Relaxed point defects in Sr2MgMoO6 (I4/m)

Each is one defect in a periodic cell, named by the atoms that it adds and removes. Nearby atoms may have rearranged, and its site needn't be the most stable one. Unless it was free, the lattice is the bulk crystal's, which may come from another functional.

One O vacancy (Mg8Mo8O47Sr16, net moment 1.2 μB), relaxed in r2SCAN:
79
Lattice="-11.1172 0 0 0 -11.1172 0 5.5586 5.5586 7.9595" pbc="T T T"
O -3.975 -9.961 0
O -6.774 -9.658 0
O -0.757 -9.408 0
Mg -2.723 -8.33 0
Mg -8.258 -8.242 0
O -4.369 -7.088 0
O -9.913 -7.02 0
O -7.052 -6.731 0
O -1.531 -6.673 0
Mo -5.524 -5.552 0
Mo -0.014 -5.527 0
O -4.022 -4.381 0
O -9.649 -4.282 0
O -6.741 -4.061 0
O -1.162 -3.989 0
Mg -2.777 -2.786 0
Mg -8.324 -2.741 0
O -4.343 -1.522 0
O -6.961 -1.245 0
O -1.571 -1.162 0
O -9.64 -0.973 0
Mo -5.515 -0.019 0
Mo -0.123 -0.026 0
O -5.536 -5.552 1.899
Sr -8.349 -5.521 1.948
O -0.019 -5.533 1.928
O -5.516 0.003 1.929
O -8.494 -8.555 1.974
Sr -5.528 -8.365 1.958
Sr -2.781 -5.553 1.994
Sr -5.561 -2.785 1.964
O -8.42 -2.747 2.044
O -0.078 -0.039 1.971
O -2.694 -8.378 2.053
Sr 0 -8.259 2.104
Sr -0.039 -2.805 2.083
O -2.762 -2.736 2.099
Sr -8.269 -0.084 2.068
Sr -2.821 -0.039 2.085
O -6.864 -7.194 3.813
O -3.964 -6.842 3.921
O 1.598 -6.837 3.885
O -7.186 -4.295 3.899
O -4.32 -3.962 3.913
O -6.839 -1.592 3.917
O -4.306 1.603 3.95
Mo 2.752 2.743 3.94
O -1.281 -7.151 4.043
Mg -5.579 -5.574 3.956
Mg 0.002 -5.56 3.98
O -1.606 -4.301 3.975
O 1.253 -3.955 4.01
Mo -2.806 -2.815 4.019
Mo 2.77 -2.792 3.979
O 1.594 -1.284 4.039
Mg -5.557 -0.001 3.98
Mg -0.02 -0.016 4.004
O -7.165 1.257 3.985
O 1.239 1.596 4.046
Mo -2.789 2.767 3.98
O -1.306 -1.636 4.146
O -3.96 -1.278 4.074
O -1.627 1.263 4.06
Sr -2.71 -5.642 5.891
Sr 2.738 -5.597 5.874
O 2.865 -2.82 5.907
Sr -5.558 -2.701 5.856
Sr -5.598 2.753 5.877
O -2.861 2.812 5.916
O 2.796 2.823 5.861
O -5.636 -5.598 5.988
O 0.043 -5.556 6.031
O -2.936 -2.996 5.985
Sr 0.031 -2.806 6.001
O -5.577 0.025 6.031
Sr -2.79 0.038 6.011
Sr 2.778 0.005 5.965
Sr -0.002 2.773 5.996
O 0.023 0.007 6.061
